Relaxed crystal structures

In2HfS3 (P21/m), relaxed in HSEsol:
{"group": "P2_1/m", "cell": {"a": 8.936, "b": 3.652, "c": 9.039, "beta": 100.62}, "sites": [["In", "2e", -0.0079, 0.25, 0.1775], ["In", "2e", 0.7545, 0.25, 0.5468], ["Hf", "2e", 0.4106, 0.25, 0.8253], ["S", "2e", 0.1539, 0.25, 0.6651], ["S", "2e", 0.4987, 0.25, 0.3269], ["S", "2e", 0.6715, 0.25, 0.0067]]}

K2AsS3 (C2/m), relaxed in r2SCAN:
{"group": "C2/m", "cell": {"a": 7.599, "b": 12.171, "c": 8.381, "beta": 107.1}, "sites": [["K", "4g", 0, 0.1578, 0], ["K", "4h", 0, 0.3072, 0.5], ["As", "4i", 0.443, 0, 0.8418], ["S", "4i", 0.3148, 0, 0.2425], ["S", "8j", 0.218, 0.3525, 0.2276]]}

K2AsS3 (P21/c), relaxed in r2SCAN:
{"group": "P2_1/n", "cell": {"a": 7.579, "b": 8.337, "c": 11.737, "beta": 78.71}, "sites": [["K", "4e", 0.0231, 0.691, 0.1623], ["K", "4e", 0.431, 0.2833, 0.982], ["As", "4e", -0.089, 0.221, 0.1861], ["S", "4e", 0.092, 0.0566, 1.0417], ["S", "4e", 0.1446, 0.3461, 0.2297], ["S", "4e", 0.7621, 0.3864, 0.093]]}

Cd2ZnS3 (Imm2), relaxed in r2SCAN:
{"group": "Imm2", "cell": {"a": 4.012, "b": 12.113, "c": 5.739}, "sites": [["Cd", "4d", 0, 0.3367, 0], ["Zn", "2a", 0, 0, 0.0013], ["S", "2b", 0, 0.5, 0.7223], ["S", "4d", 0, 0.1579, 0.7687]]}

Cd2ZnS3 (Cmc21), relaxed in r2SCAN:
{"group": "Cmc2_1", "cell": {"a": 12.113, "b": 7.007, "c": 6.568}, "sites": [["Zn", "4a", 0, 0.1603, 0], ["Cd", "8b", 0.1631, 0.3295, 0.4995], ["S", "4a", 0, 0.1454, 0.6429], ["S", "8b", 0.1568, 0.3236, 0.1122]]}
